Relaxed structures from a DFT study of interstitial H near the interface of amorphous Al2O3 on amorphous InGaZn4O7

They can include metastable forms and reference structures, such as a clean host or a free molecule. Learned potentials proposed many of the starting structures, and made any amorphous part.

A periodic cell (Al52Ga11HIn11O155Zn44, charge +1), relaxed in r2SCAN:
274
Lattice="11 0 0 0 11 0 0 0 25.5228" pbc="T T T"
O 2.171 0.309 0.003
Al 3.612 1.34 0.041
Zn 3.558 4.388 0.036
Zn 0.553 1.334 0.168
O 5.505 3.884 0.164
O 8.561 7.75 0.177
Zn 2.282 6.932 0.33
Al 10.681 4.584 0.358
Zn 10.523 7.899 0.435
Zn 5.09 8.627 0.372
Ga 6.652 0.497 0.491
O 7.004 9.726 0.578
In 7.559 5.824 0.655
O 3.206 8.822 0.782
Zn 8.611 2.314 1.41
O 2.993 5.593 1.449
O 6.002 7.197 1.452
O 3.946 1.846 1.707
O 10.424 1.573 1.817
O 6.869 1.357 2.105
O 7.745 3.989 2.061
O 0.861 7.6 2.129
In 7.745 8.458 2.115
In 5.683 3.187 2.229
O 10.845 4.475 2.159
Zn 4.455 6.506 2.4
Zn 1.358 5.708 2.584
O 8.684 6.611 2.585
Zn 2.369 8.883 2.596
Zn 10.695 10.896 2.728
O 9.531 9.377 2.942
O 1.659 10.666 3.037
Ga 3.051 0.945 3.059
Zn 0.332 2.765 3.168
O 4.835 4.853 3.352
Zn 10.457 7.688 3.535
In 8.951 4.814 3.623
O 3.784 7.9 3.639
O 6.946 9.607 3.649
Zn 6.261 0.575 3.802
O 2.152 2.407 3.832
O 4.355 10.931 3.863
O 5.438 2.454 4.282
Zn 5.29 8.901 4.426
O 1.962 5.458 4.467
Ga 8.648 10.063 4.582
O 10.196 3.353 4.724
In 3.415 3.821 4.705
O 10.277 0.197 4.76
Zn 5.777 5.673 4.813
O 0.887 8.397 4.9
O 9.925 6.302 5.042
Zn 2.563 7.324 5.072
Zn 1.04 10.354 5.058
O 7.57 4.938 5.272
O 7.668 0.498 5.36
O 6.344 7.31 5.554
Zn 4.25 0.36 5.761
In 0.37 4.831 5.75
O 8.875 8.669 5.759
Zn 9.445 1.626 5.89
Ga 8.135 6.858 5.905
In 6.473 3.074 5.984
O 2.374 0.167 6.224
O 4.785 4.489 6.153
O 5.192 9.691 6.215
O 1.84 3.559 6.635
In 10.695 7.975 6.624
O 3.226 7.74 6.843
Zn 6.707 10.737 6.921
O 5.404 1.426 6.991
Zn 1.492 1.633 7.029
O 8.149 2.581 7.135
Zn 5.246 8.038 7.177
O 0.573 6.165 7.41
Zn 2.639 9.562 7.508
O 10.652 1.506 7.588
O 8.834 6.97 7.698
O 0.67 9.417 7.686
Zn 4.663 5.073 7.968
Zn 2.286 6.808 8.239
Zn 4.208 1.147 8.515
Ga 1.957 3.836 8.505
O 5.62 6.709 8.515
Zn 7.014 2.167 8.647
Zn 9.72 2.929 8.567
O 6.884 9.793 8.592
Zn 10.989 10.896 8.702
O 2.561 2.123 8.869
O 5.899 3.874 8.887
Zn 10.195 5.766 8.897
O 3.814 10.279 8.883
O 3.069 5.158 9.081
Zn 7.155 5.551 9.139
In 8.427 8.505 9.139
O 8.742 4.522 9.319
O 0.357 4.026 9.373
O 9.458 10.2 9.828
O 5.671 1.394 9.881
O 2.404 7.718 9.894
O 8.554 2.096 10.063
Zn 5.675 10.328 10.084
O 10.386 7.211 10.195
O 1.168 0.036 10.269
O 7.504 7.156 10.44
Zn 5.493 7.354 10.363
Ga 5.365 3.114 10.57
In 2.844 9.637 10.696
Ga 8.606 0.487 10.906
In 2.215 1.739 11.007
Ga 1.022 7.322 11.023
Ga 8.452 3.708 11.146
Zn 3.378 5.281 11.214
O 4.827 8.932 11.223
Zn 0.415 4.422 11.347
O 3.731 3.34 11.357
O 6.682 4.073 11.423
Zn 10.828 10.081 11.46
Zn 8.963 6.964 11.746
O 7.074 10.74 11.668
O 3.512 0.314 11.793
O 9.628 4.997 11.825
O 4.924 6.218 11.912
O 1.641 5.834 12.027
O 1.191 8.848 12.028
O 0.748 2.704 12.137
H 6.585 0.449 12.211
O 9.796 0.472 12.274
O 9.423 8.684 12.604
Zn 6.441 5.406 12.832
O 8.479 2.679 12.872
Zn 4.745 7.914 12.98
O 5.778 1.435 13.236
Ga 10.217 2.068 13.185
Zn 7.852 9.559 13.169
Al 4.203 0.571 13.38
O 8.02 6.293 13.615
Zn 0.027 8.608 13.696
Zn 9.677 5.329 13.8
O 3.012 7.571 13.848
Zn 4.371 3.304 13.926
Al 2.012 6.109 14.025
O 3.237 1.753 14.138
Ga 7.104 2.418 14.096
Zn 1.614 2.744 14.136
O 6.344 8.341 14.097
O 2.767 4.477 14.176
O 0.221 6.709 14.228
O 6.191 4.092 14.312
O 4.238 10.012 14.322
O 0.262 1.298 14.429
O 10.54 3.767 14.377
O 7.278 10.579 14.683
O 1.25 9.654 14.813
Al 2.872 8.953 14.93
Al 7.565 7.346 15
Al 5.784 9.796 15.277
Al 0.406 0.032 15.555
O 7.832 1.905 15.756
O 9.038 7.885 15.836
Al 8.173 0.208 16.011
Al 5.904 4.775 16.047
O 4.37 5.719 15.998
O 1.836 6.016 15.959
O 9.763 10.463 15.979
O 4.598 3.258 16.123
Al 10.78 3.799 16.104
Al 3.009 4.444 16.112
Al 0.211 6.728 16.059
O 1.522 3.279 16.229
O 6.852 6.37 16.247
O 5.335 0.175 16.554
O 10.105 5.444 16.568
O 3.191 8.434 16.573
O 6.318 8.886 16.707
O 7.404 4.161 16.965
Al 9.755 8.994 16.975
O 0.973 0.546 17.054
Al 4.857 1.807 17.09
O 0.35 8.208 17.062
O 9.879 2.878 17.23
Al 3.527 6.499 17.405
Al 1.646 2.027 17.515
Al 7.98 2.556 17.516
Al 8.534 5.398 17.519
O 7.742 10.998 17.735
Al 6.422 7.469 17.816
Al 1.943 8.671 17.824
O 3.31 1.563 17.937
O 3.08 4.736 17.909
Al 6.078 10.247 17.981
O 6.181 2.345 18.197
O 5.03 6.559 18.444
O 7.789 6.616 18.581
O 2.43 7.208 18.618
O 9.498 9.437 18.677
O 2.232 10.046 18.846
O 1.107 2.957 18.91
O 8.803 1.905 19.076
Al 10.212 3.085 19.089
O 9.173 4.582 19.07
O 5.998 8.829 19.096
Al 8.947 0.144 19.244
Al 3.332 0.366 19.248
O 5.091 0.139 19.324
Al 2.518 4.196 19.468
Al 5.749 3.098 19.716
O 3.947 3.113 20.101
O 6.463 4.691 20.056
O 1.143 5.302 20.062
Al 8.196 5.621 20.148
Al 5.199 5.929 20.086
Al 10.013 8.5 20.069
O 0.74 8.415 20.154
O 10.681 0.259 20.269
Al 2.029 6.969 20.329
Al 1.19 10.151 20.422
O 9.362 6.982 20.475
O 3.573 5.583 20.636
Al 5.044 8.645 20.577
O 7.761 10.816 20.563
O 2.45 0.437 20.795
Al 6.106 0.344 20.852
O 10.537 3.04 20.934
O 3.313 8.34 20.982
O 5.909 2.067 21.148
O 5.855 7.157 21.199
Al 0.574 4.373 21.419
Al 10.744 1.441 21.667
O 9.522 9.184 21.65
O 5.301 9.991 21.666
Al 4.26 2.631 21.843
O 8.37 5.545 22.029
O 2.185 3.768 22.054
O 1.831 6.639 22.143
Al 9.03 7.293 22.193
Al 8.409 10.489 22.231
O 0.958 10.066 22.37
O 9.236 1.135 22.525
Al 3.284 5.338 22.507
Al 2.351 0.323 22.585
Al 2.972 8.073 22.75
O 3.961 1.154 22.783
O 4.711 4.084 22.816
O 1.061 1.617 22.948
O 6.841 0.321 23.014
O 10.792 4.812 22.97
O 7.634 7.93 23.014
Al 5.972 7.219 23.086
O 4.206 6.83 23.171
Al 8.96 4.58 23.343
O 10.431 7.491 23.292
O 7.552 3.383 23.405
Al 10.617 9.31 23.377
Al 5.071 10.57 23.388
Al 7.901 1.664 23.549
O 3.26 9.848 23.498
Al 0.813 6.356 23.659
Al 1.638 3.268 23.774
O 8.968 9.948 23.901
Al 6.037 4.217 23.995
O 2.282 5.099 24.102
O 5.756 8.865 24.097
O 6.525 5.881 24.223
O 1.932 7.868 24.227
Al 7.703 8.887 24.552
O 3.007 2.732 24.77
Al 2.118 9.565 25.013
O 5.045 0.409 25.091
O 0.392 3.169 25.114
O 9.075 4.738 25.133
O 0.293 9.537 25.102
O 8.028 1.478 25.276
O 0.352 6.148 25.445

A periodic cell (Al52Ga11HIn11O155Zn44, charge +1), relaxed in r2SCAN:
274
Lattice="11 0 0 0 11 0 0 0 25.5228" pbc="T T T"
O 2.178 0.319 0.01
Zn 3.572 4.395 0.046
Al 3.621 1.35 0.055
Zn 0.556 1.333 0.183
O 5.52 3.892 0.17
O 8.56 7.752 0.175
Zn 2.264 6.95 0.347
Al 10.68 4.583 0.352
Zn 10.519 7.905 0.429
Zn 5.094 8.637 0.379
Ga 6.645 0.5 0.518
O 7.004 9.73 0.582
In 7.558 5.819 0.657
O 3.211 8.835 0.784
Zn 8.619 2.309 1.416
O 2.995 5.603 1.442
O 6.014 7.2 1.44
O 3.966 1.86 1.717
O 10.429 1.565 1.825
O 6.878 1.364 2.128
O 7.766 3.992 2.059
O 10.853 4.473 2.147
O 0.876 7.604 2.1
In 7.751 8.456 2.12
In 5.712 3.196 2.264
Zn 4.46 6.525 2.385
Zn 1.359 5.702 2.577
O 8.707 6.611 2.584
Zn 2.373 8.887 2.606
Zn 10.701 10.898 2.758
O 9.548 9.363 2.961
O 1.679 10.677 3.038
Ga 3.069 0.953 3.065
Zn 0.34 2.772 3.166
O 4.859 4.87 3.309
Zn 10.479 7.67 3.512
In 8.958 4.813 3.631
O 3.804 7.92 3.63
O 6.966 9.604 3.65
O 2.163 2.415 3.83
Zn 6.309 0.645 3.873
O 4.397 10.986 3.881
O 5.512 2.529 4.377
O 1.956 5.46 4.45
Zn 5.294 8.956 4.429
Ga 8.659 10.024 4.604
O 10.209 3.364 4.712
In 3.44 3.836 4.664
O 10.299 0.175 4.779
Zn 5.763 5.717 4.796
O 0.932 8.401 4.859
O 9.965 6.321 5.049
Zn 2.601 7.3 5.061
Zn 1.075 10.356 5.062
O 7.584 5.003 5.274
O 7.691 0.454 5.361
O 6.355 7.359 5.524
In 0.387 4.819 5.749
Zn 4.279 0.432 5.774
O 8.906 8.658 5.831
Zn 9.44 1.578 5.906
Ga 8.135 6.858 5.889
O 4.655 4.667 6.096
O 2.403 0.17 6.227
In 6.457 3.236 6.176
O 5.173 9.725 6.233
In 10.763 7.955 6.578
O 1.832 3.554 6.662
O 3.229 7.735 6.837
Zn 6.702 10.803 6.929
O 5.401 1.451 7.041
Zn 1.512 1.632 7.02
O 8.214 2.478 7.147
Zn 5.255 8.048 7.144
O 0.586 6.156 7.426
Zn 2.711 9.571 7.486
O 10.703 1.462 7.615
O 8.727 6.864 7.721
O 0.731 9.37 7.681
Zn 4.688 5.108 7.984
O 6.254 4.03 8.22
Zn 2.327 6.795 8.246
Zn 9.711 2.887 8.529
Ga 1.982 3.83 8.516
O 5.61 6.776 8.518
Zn 4.234 1.198 8.565
O 6.927 9.829 8.572
Zn 0.029 10.846 8.678
Zn 6.995 2.319 8.765
Zn 7.31 5.63 8.822
O 2.571 2.119 8.905
Zn 10.268 5.721 8.93
O 3.84 10.305 8.912
O 3.121 5.123 9.122
In 8.418 8.493 9.086
O 8.801 4.493 9.345
O 0.403 4.003 9.416
O 9.502 10.136 9.81
O 5.688 1.396 9.947
O 2.448 7.703 9.897
Zn 5.671 10.252 10.004
O 8.562 2.066 10.068
O 10.454 7.158 10.226
O 1.172 10.987 10.277
O 7.547 7.141 10.411
Zn 5.543 7.312 10.375
In 2.863 9.621 10.699
Ga 8.646 0.437 10.852
In 2.145 1.722 10.989
Ga 1.093 7.276 11.04
Ga 8.429 3.712 11.097
Zn 3.463 5.162 11.204
O 4.843 8.912 11.235
O 6.606 3.949 11.334
Ga 5.399 2.543 11.354
Zn 0.417 4.418 11.373
O 3.708 3.232 11.532
Zn 10.832 10.018 11.456
O 7.127 10.63 11.609
Zn 8.997 6.945 11.707
O 3.482 0.328 11.817
O 9.612 4.962 11.844
O 4.947 6.187 11.924
O 1.702 5.788 12.044
O 1.222 8.814 12.042
H 6.638 0.313 12.129
O 0.735 2.692 12.175
O 9.805 0.443 12.251
O 9.441 8.65 12.62
O 8.447 2.641 12.849
Zn 6.47 5.343 12.761
O 5.72 1.542 13.032
Zn 4.756 7.881 12.975
Ga 10.196 2.042 13.176
Zn 7.875 9.527 13.183
Al 4.141 0.543 13.405
O 7.997 6.252 13.607
Zn 0.051 8.579 13.693
Zn 9.665 5.306 13.8
O 3.026 7.547 13.865
Zn 4.311 3.335 14.048
Al 2.008 6.091 14.02
Ga 7.122 2.446 14.104
O 6.362 8.345 14.107
Zn 1.608 2.687 14.153
O 2.708 4.444 14.223
O 0.216 6.675 14.222
O 3.267 1.713 14.271
O 6.167 4.074 14.305
O 4.242 9.996 14.325
O 0.25 1.26 14.418
O 10.473 3.718 14.395
O 7.217 10.658 14.615
O 1.255 9.637 14.826
Al 2.873 8.928 14.942
Al 7.562 7.306 14.989
Al 5.79 9.782 15.275
Al 0.378 0.004 15.557
O 7.804 1.912 15.749
O 9.045 7.835 15.829
O 9.717 10.428 15.937
Al 8.141 0.209 15.986
O 4.334 5.704 15.999
O 1.818 6.024 15.976
Al 10.745 3.768 16.112
Al 2.948 4.454 16.147
Al 5.882 4.78 16.067
Al 0.184 6.72 16.057
O 1.486 3.26 16.248
O 4.595 3.266 16.153
O 6.795 6.38 16.234
O 5.33 0.172 16.553
O 10.101 5.42 16.579
O 3.194 8.429 16.589
O 6.387 8.915 16.706
O 7.397 4.163 16.97
Al 9.728 8.975 16.968
O 0.906 0.535 17.066
Al 4.834 1.798 17.102
O 0.333 8.207 17.059
O 9.843 2.859 17.25
Al 3.513 6.503 17.412
Al 1.611 2.003 17.533
Al 7.954 2.539 17.537
Al 8.549 5.371 17.546
O 7.741 0.049 17.724
Al 6.419 7.47 17.806
Al 1.926 8.667 17.833
O 3.283 1.544 17.933
O 3.057 4.738 17.928
Al 6.086 10.264 17.99
O 6.162 2.347 18.201
O 5.024 6.557 18.436
O 7.786 6.611 18.563
O 2.418 7.207 18.625
O 9.472 9.443 18.665
O 2.224 10.049 18.843
O 1.088 2.947 18.924
O 8.774 1.919 19.115
Al 10.194 3.079 19.115
O 9.171 4.584 19.094
O 5.975 8.83 19.079
O 5.092 0.15 19.329
Al 8.944 0.157 19.253
Al 3.331 0.36 19.257
Al 2.505 4.192 19.488
Al 5.739 3.102 19.722
O 3.938 3.108 20.102
O 6.454 4.697 20.053
O 1.13 5.301 20.072
Al 5.189 5.934 20.084
O 0.725 8.42 20.141
Al 9.997 8.512 20.063
Al 8.182 5.63 20.157
O 10.672 0.264 20.264
Al 2.017 6.968 20.336
Al 1.182 10.152 20.424
O 9.336 6.999 20.469
O 3.565 5.582 20.637
Al 5.034 8.65 20.575
O 7.752 10.808 20.559
O 2.444 0.437 20.795
Al 6.104 0.352 20.875
O 10.53 3.037 20.952
O 3.303 8.343 20.98
O 5.904 2.078 21.153
O 5.851 7.163 21.19
Al 0.567 4.372 21.431
O 9.521 9.194 21.648
Al 10.742 1.436 21.679
O 5.29 9.991 21.666
Al 4.253 2.636 21.849
O 8.368 5.551 22.029
O 2.184 3.766 22.053
O 1.826 6.645 22.145
Al 9.027 7.301 22.194
Al 8.402 10.487 22.232
O 0.95 10.073 22.363
O 9.232 1.131 22.528
Al 3.282 5.342 22.513
Al 2.35 0.324 22.587
O 3.96 1.155 22.78
O 4.71 4.089 22.817
Al 2.968 8.077 22.753
O 6.833 0.327 22.997
O 1.064 1.618 22.952
O 10.785 4.821 22.973
O 7.629 7.943 23.008
Al 5.97 7.224 23.085
O 4.205 6.836 23.165
Al 8.954 4.583 23.344
O 10.43 7.5 23.288
O 7.551 3.382 23.402
Al 10.614 9.317 23.378
Al 5.067 10.57 23.394
O 3.254 9.853 23.498
Al 7.897 1.663 23.556
Al 0.811 6.36 23.663
Al 1.646 3.268 23.783
O 8.962 9.952 23.902
Al 6.038 4.22 23.998
O 2.28 5.098 24.1
O 5.753 8.871 24.098
O 6.529 5.885 24.212
O 1.931 7.873 24.231
Al 7.699 8.891 24.557
O 3.019 2.739 24.775
Al 2.12 9.573 25.02
O 5.048 0.415 25.095
O 0.393 3.166 25.112
O 9.072 4.737 25.13
O 0.295 9.549 25.097
O 8.017 1.476 25.282
O 0.344 6.15 25.438

A periodic cell (Al52Ga11HIn11O155Zn44, charge -1), relaxed in r2SCAN:
274
Lattice="11 0 0 0 11 0 0 0 25.5228" pbc="T T T"
Al 3.619 1.355 0.034
Zn 3.551 4.396 0.06
Zn 0.555 1.333 0.213
O 5.511 3.901 0.179
O 8.559 7.745 0.165
Al 10.678 4.581 0.359
Zn 2.233 6.972 0.389
Zn 5.074 8.63 0.371
Ga 6.645 0.495 0.51
Zn 10.507 7.907 0.49
O 7.005 9.726 0.567
In 7.551 5.806 0.68
O 3.194 8.84 0.791
Zn 8.615 2.297 1.437
O 5.98 7.198 1.416
O 2.972 5.6 1.451
O 3.935 1.886 1.691
O 10.423 1.56 1.833
O 6.859 1.362 2.114
O 7.757 3.962 2.081
O 10.844 4.474 2.147
O 0.847 7.609 2.128
In 7.734 8.439 2.108
In 5.691 3.199 2.279
Zn 4.444 6.524 2.394
O 8.623 6.57 2.545
Zn 1.332 5.712 2.603
Zn 2.357 8.908 2.64
Zn 10.74 10.883 2.784
O 9.535 9.366 2.903
Ga 3.032 0.963 3.04
O 1.672 10.691 2.972
Zn 0.327 2.778 3.173
O 4.868 4.889 3.334
Zn 10.486 7.729 3.614
O 3.77 7.907 3.63
O 6.927 9.583 3.617
In 8.936 4.821 3.655
Zn 6.284 0.621 3.835
O 2.157 2.442 3.808
O 4.387 10.983 3.787
O 5.471 2.52 4.368
Zn 5.255 8.945 4.434
O 1.952 5.471 4.455
Ga 8.626 10.034 4.545
O 10.202 3.36 4.716
In 3.425 3.853 4.679
O 10.266 0.171 4.756
Zn 5.732 5.762 4.852
O 0.9 8.379 4.919
O 9.958 6.273 5.017
Zn 2.583 7.316 5.102
O 7.65 0.44 5.316
O 7.558 5.031 5.294
Zn 0.937 10.315 5.337
O 6.346 7.402 5.567
Zn 4.285 0.526 5.665
O 8.957 8.614 5.651
In 0.381 4.839 5.763
Zn 9.445 1.596 5.865
Ga 8.125 6.894 5.914
O 4.653 4.66 6.112
O 2.442 0.249 6.159
In 6.45 3.241 6.167
O 5.038 9.768 6.175
O 1.864 3.614 6.665
In 10.69 7.973 6.704
O 3.272 7.737 6.846
Zn 6.635 10.799 6.875
O 5.386 1.465 6.995
Zn 1.579 1.684 7
O 8.201 2.443 7.097
Zn 5.386 8.181 7.259
O 0.605 6.185 7.431
O 0.739 9.583 7.432
Zn 2.817 9.601 7.397
O 10.754 1.524 7.512
O 8.785 7.03 7.722
Zn 4.709 5.076 8.014
O 6.29 4.021 8.209
Zn 2.398 6.777 8.239
O 6.72 9.551 8.337
Zn 4.232 1.191 8.539
Zn 9.765 2.893 8.455
Ga 1.991 3.847 8.538
O 5.602 6.745 8.525
Zn 7.025 2.296 8.734
Zn 0.043 10.931 8.656
Zn 7.332 5.697 8.756
O 2.578 2.131 8.897
O 3.819 10.305 8.911
Zn 10.3 5.792 8.955
O 8.838 4.536 9.151
O 3.15 5.113 9.161
O 0.418 4.04 9.423
In 8.273 8.619 9.389
O 9.501 10.274 9.665
O 5.707 1.312 9.834
O 2.309 7.754 9.828
O 8.695 2.095 9.986
Zn 5.642 10.161 9.997
O 1.166 0.023 10.283
O 10.436 7.16 10.301
O 7.549 6.958 10.433
Zn 5.543 7.222 10.405
In 2.817 9.614 10.69
Ga 8.33 0.464 10.892
Ga 8.447 3.772 10.855
In 2.235 1.702 11.015
Ga 1.093 7.258 11.086
O 7.311 9.896 11.08
O 4.732 8.791 11.209
O 6.683 3.856 11.342
Zn 3.513 5.007 11.263
Zn 10.704 9.97 11.32
Ga 5.634 2.285 11.431
Zn 0.434 4.386 11.406
O 3.88 3.096 11.537
H 7.173 1.318 11.743
O 3.557 0.281 11.822
O 9.599 4.884 11.766
Zn 9.009 6.89 11.803
O 4.947 6.104 11.945
O 1.734 5.749 12.039
O 1.174 8.855 12.005
O 0.689 2.606 12.129
O 9.621 0.324 12.216
Zn 6.46 5.248 12.747
O 9.411 8.614 12.65
Ga 10.168 1.836 13.036
Zn 4.744 7.826 12.963
Zn 7.748 9.539 12.979
O 8.607 2.834 13.215
O 5.558 1.639 13.33
Al 4.044 0.539 13.475
O 8.011 6.16 13.599
Zn 9.316 4.765 13.737
Zn 0.036 8.653 13.679
O 3.044 7.542 13.875
Zn 4.281 3.227 13.992
Al 2.008 6.087 14.037
O 6.366 8.306 14.071
O 3.031 1.668 14.24
Ga 7.108 2.397 14.197
Zn 1.481 2.805 14.151
O 2.788 4.465 14.225
O 6.213 4.074 14.341
O 0.356 6.847 14.263
O 4.231 9.99 14.349
O 0.073 1.373 14.499
O 10.867 4.082 14.464
O 7.246 10.616 14.584
O 1.278 9.741 14.789
Al 7.604 7.288 14.938
Al 2.851 8.935 14.93
Al 5.802 9.752 15.224
Al 0.378 0.066 15.556
O 7.777 1.852 15.848
O 9.003 7.886 15.841
Al 8.13 0.149 15.995
Al 5.92 4.787 16.032
O 4.378 5.693 16.029
O 1.863 5.987 16.044
Al 0.242 6.75 16.028
O 9.741 10.45 15.979
O 4.603 3.224 16.126
Al 3.026 4.416 16.146
Al 10.88 3.928 16.183
O 6.838 6.385 16.22
O 1.566 3.268 16.304
O 5.349 0.178 16.541
O 3.171 8.427 16.578
O 10.149 5.529 16.692
O 6.272 8.881 16.69
O 7.423 4.181 16.963
O 0.356 8.234 17.044
Al 9.748 8.979 16.962
O 0.93 0.55 17.076
Al 4.87 1.79 17.11
O 9.893 2.974 17.225
Al 3.485 6.485 17.397
Al 1.653 2.005 17.543
Al 8.003 2.58 17.516
Al 8.568 5.396 17.556
O 7.735 10.913 17.735
Al 6.409 7.448 17.778
Al 1.932 8.67 17.824
O 3.317 1.537 17.957
O 3.115 4.711 17.956
Al 6.06 10.221 17.96
O 6.194 2.35 18.215
O 5.006 6.575 18.442
O 7.763 6.6 18.587
O 2.412 7.207 18.629
O 9.52 9.414 18.679
O 1.113 2.933 18.948
O 2.221 10.038 18.858
O 8.841 1.863 19.021
Al 10.217 3.08 19.09
O 9.138 4.554 19.119
O 6 8.818 19.09
Al 8.942 0.107 19.217
O 5.093 0.126 19.32
Al 3.333 0.344 19.264
Al 2.518 4.183 19.5
Al 5.738 3.095 19.725
O 3.945 3.091 20.129
O 6.439 4.689 20.069
O 1.129 5.296 20.07
Al 5.18 5.933 20.072
Al 10.015 8.485 20.074
Al 8.164 5.621 20.165
O 0.739 8.404 20.183
O 10.688 0.246 20.284
Al 2.022 6.962 20.337
Al 1.187 10.141 20.44
O 9.348 6.973 20.476
O 3.564 5.572 20.645
Al 5.05 8.636 20.571
O 7.773 10.818 20.561
Al 6.114 0.332 20.838
O 2.461 0.412 20.814
O 10.519 3.032 20.941
O 3.321 8.33 20.988
O 5.921 2.054 21.15
O 5.854 7.147 21.197
Al 0.553 4.369 21.425
O 9.517 9.176 21.648
Al 10.743 1.434 21.671
O 5.311 9.984 21.661
Al 4.282 2.614 21.86
O 8.354 5.548 22.039
O 2.167 3.773 22.052
O 1.831 6.638 22.15
Al 9.027 7.294 22.196
Al 8.415 10.485 22.232
O 0.955 10.062 22.391
O 9.237 1.132 22.535
Al 3.275 5.328 22.514
Al 2.35 0.316 22.605
O 3.969 1.141 22.791
O 4.711 4.074 22.823
Al 2.977 8.062 22.758
O 1.065 1.619 22.938
O 6.847 0.31 23.02
O 10.773 4.813 22.973
O 7.629 7.938 23.008
Al 5.973 7.21 23.087
O 4.209 6.816 23.171
O 10.433 7.487 23.285
O 7.544 3.373 23.409
Al 8.943 4.582 23.354
Al 10.62 9.299 23.397
Al 5.078 10.559 23.389
O 3.267 9.835 23.495
Al 7.902 1.655 23.564
Al 0.816 6.356 23.673
Al 1.637 3.267 23.776
O 8.973 9.943 23.902
Al 6.032 4.216 24.01
O 2.269 5.092 24.101
O 5.749 8.859 24.093
O 6.538 5.875 24.214
O 1.938 7.861 24.236
Al 7.702 8.886 24.555
O 3.026 2.746 24.751
Al 2.117 9.566 25.016
O 5.046 0.409 25.092
O 0.397 3.163 25.117
O 9.067 4.726 25.138
O 0.295 9.527 25.113
O 8.025 1.472 25.289
O 0.335 6.152 25.445
O 2.173 0.328 25.468
